Sc2InAuO6 (P-1)

Sc2InAuO6 was modelled from Sc3AuO6 (P-1; itself a constructed crystal) by replacing 33.3% of the Sc by In in an ordered pattern.

Method
Structure relaxed by r2SCAN in our DFT code. Also run on that structure: the hybrid HSE06 (VASP). Relaxed separately: PBEsol (our DFT code).

Computing times, on virtual CPUs of a shared AMD EPYC server
Method | k-points | One run
r2SCAN (our DFT code) | 8×5×4 | 78 s on 1 CPU
PBEsol (our DFT code) | 8×5×4 | 53 s on 1 CPU
r2SCAN+D3(BJ) (our DFT code) | 8×5×4 | 46 s on 1 CPU
DD-RSH-CAM (VASP) | 4×3×2 | not given
HSE06 (VASP) | 4×3×2 | not given
RPA@r2SCAN (VASP) | n/a | not given
One run is the wall time to compute the 10-atom cell from scratch, at fixed geometry with those k-points, plus any analysis of its bands, orbitals and charges, which differs between methods. One run of DD-RSH-CAM (VASP) leaves out the run for its permittivity. The RPA's time for a cell covers about twenty starts of its program, on the primitive cell and several k-meshes, which count as one run.

Structure
The crystal is triclinic (P-1). Its primitive cell in fractional coordinates:
a, b, c = 3.313, 5.334, 6.817 Å; α, β, γ = 88.87°, 77.52°, 88.58°
O 0.1231 0.2028 0.2218
O 0.8769 0.7972 0.7782
O 0.1726 0.6679 0.1006
O 0.8274 0.3321 0.8994
O 0.4666 0.2622 0.542
O 0.5334 0.7378 0.458
In 0 0 0.5
Sc 0.3845 0.5257 0.7626
Sc 0.6155 0.4743 0.2374
Au 0 0 0

Stability
At 0 K, r2SCAN finds no imaginary vibration at the zone centre. The RPA's numerical error is about 5 meV per atom in a crystal with a clear gap and 15 in one without, or at times three times that, so it doesn't resolve smaller differences. In RPA@r2SCAN (VASP), at the r2SCAN geometry, this crystal's formation energy from the elements is −2.395 eV/atom, and its energy of mixing from Sc3AuO6 and In3AuO6 in the P-1 structure is 1.7 meV/atom.

Properties
Band gap (eV): r2SCAN gives 2.24, HSE06 gives 3.33, PBEsol gives 1.89
Formation energy (eV/atom): r2SCAN gives −2.417, PBEsol gives −2.246
Volume per atom (Å³): r2SCAN gives 11.76, PBEsol gives 11.64
Mean static permittivity: r2SCAN gives 15.6, PBEsol gives 16.2
Bulk modulus (GPa): PBEsol gives 172
Harmonic-mean electron mass (m_e): PBEsol gives 2.305

In r2SCAN the gap is indirect; the valence edge is mainly O p and Au d; the conduction edge is mainly Au d and O p. In VASP, PBEsol gives a harmonic-mean electron mass of 2.112 m_e (while in our DFT code it gives 2.305 m_e). The hybrid DD-RSH-CAM in the program VASP disagrees on the band gap, giving 4.31 eV.